Relaxed structures: P4/nmm BaHfN2(001) on R-3m NaYS2(10-14)

2 cells of BaHfN2(001) on 1 of NaYS2(10-14), with [100] along [1-210]; the film is strained by −3.1% and −4.0% in the plane and +4.7% along its normal. The learned potential PET-MAD placed the film on the substrate, for up to three pairs of terminations. DFT then relaxed up to 6 Å on each side of the interface, with the rest of the substrate held and the rest of the film rigid, and the same atoms of each slab alone.

The interface (12 Ba, 12 Hf, 24 N, 7 Na, 14 S and 7 Y atoms), relaxed in r2SCAN+rVV10:
76
Lattice="3.9587 0 0 0 7.9919 0 0 0 57.6" pbc="T T F"
S 1.982 6.346 7.005
Na 0.003 4.247 7.126
S 1.98 2.053 7.203
Y 0.002 0.126 7.289
S 0 0.292 9.929
Y 1.979 2.21 9.934
Na 1.978 6.169 9.923
S 3.958 4.085 10.024
S 1.979 2.248 12.695
Na 0 0.148 12.766
Y 0 4.144 12.766
S 1.979 6.041 12.836
S 0 4.208 15.507
S 0 0.01 15.649
Na 1.979 2.109 15.578
Y 1.979 6.105 15.578
S 1.979 6.169 18.319
Y 0 0.074 18.39
Na 0 4.07 18.39
S 1.979 1.971 18.461
S 3.958 0.137 21.113
Y 1.978 2.062 21.193
Na 1.978 5.975 21.188
S 3.957 3.896 21.39
S 1.977 2.032 23.945
Na 3.956 7.87 23.888
S 1.977 5.808 23.99
Y 3.956 3.972 24.299
N 3.955 3.924 26.849
Ba 1.976 1.805 26.876
Ba 1.976 6.061 26.91
N 3.955 7.937 27.244
Hf 3.955 3.929 28.914
Hf 3.955 7.932 29.185
N 1.976 3.933 29.686
N 3.955 1.985 29.806
N 3.955 5.882 29.797
N 1.976 7.93 29.995
Hf 1.976 1.978 30.604
Hf 1.976 5.889 30.602
N 1.975 1.936 32.597
N 1.975 5.932 32.597
Ba 3.955 3.933 32.902
Ba 3.955 7.929 32.902
Ba 1.976 1.935 35.489
Ba 1.976 5.931 35.489
N 3.956 3.933 35.795
N 3.956 7.929 35.795
Hf 3.956 3.933 37.794
Hf 3.956 7.929 37.794
N 3.956 1.934 38.549
N 3.956 5.93 38.549
N 1.976 3.932 38.591
N 1.976 7.928 38.591
Hf 1.976 1.935 39.348
Hf 1.976 5.931 39.348
N 1.975 1.936 41.346
N 1.975 5.932 41.346
Ba 3.955 3.933 41.652
Ba 3.955 7.929 41.652
Ba 1.976 1.935 44.238
Ba 1.976 5.931 44.238
N 3.956 3.933 44.544
N 3.956 7.929 44.544
Hf 3.957 3.932 46.543
Hf 3.957 7.928 46.543
N 3.957 1.933 47.289
N 1.979 3.93 47.334
N 3.957 5.929 47.289
N 1.979 7.926 47.334
Hf 1.976 1.931 48.105
Hf 1.976 5.927 48.105
N 1.97 1.927 50.094
N 1.97 5.923 50.094
Ba 0 3.928 50.587
Ba 0 7.924 50.587

The strained slab of P4/nmm BaHfN2(001) alone (12 Ba, 12 Hf and 24 N atoms), relaxed in r2SCAN+rVV10:
48
Lattice="3.9587 0 0 0 7.9919 0 0 0 38.4" pbc="T T F"
Ba 1.979 1.941 7.301
Ba 1.978 5.937 7.301
N 3.955 3.937 7.693
N 3.955 7.933 7.692
Hf 3.956 3.938 9.681
Hf 3.956 7.934 9.681
N 3.955 1.94 10.437
N 3.956 5.936 10.436
N 1.976 3.938 10.483
N 1.976 7.934 10.483
Hf 1.976 1.94 11.232
Hf 1.976 5.936 11.232
N 1.976 1.941 13.227
N 1.976 5.937 13.227
Ba 3.956 3.938 13.532
Ba 3.956 7.934 13.532
Ba 1.977 1.94 16.119
Ba 1.977 5.936 16.119
N 3.956 3.938 16.425
N 3.956 7.934 16.425
Hf 3.956 3.938 18.424
Hf 3.956 7.934 18.424
N 3.956 1.939 19.18
N 1.977 3.937 19.221
N 3.956 5.935 19.18
N 1.977 7.933 19.221
Hf 1.976 1.94 19.979
Hf 1.976 5.936 19.979
N 1.976 1.941 21.977
N 1.976 5.937 21.977
Ba 3.956 3.938 22.282
Ba 3.956 7.934 22.282
Ba 1.977 1.94 24.868
Ba 1.977 5.936 24.868
N 3.956 3.938 25.174
N 3.956 7.934 25.174
Hf 3.958 3.937 27.173
Hf 3.958 7.933 27.173
N 3.958 1.938 27.92
N 3.958 5.934 27.92
N 1.979 3.935 27.964
N 1.979 7.931 27.964
Hf 1.976 1.937 28.735
Hf 1.976 5.932 28.735
N 1.97 1.932 30.724
N 1.97 5.928 30.724
Ba 0.001 3.933 31.217
Ba 0.001 7.929 31.217
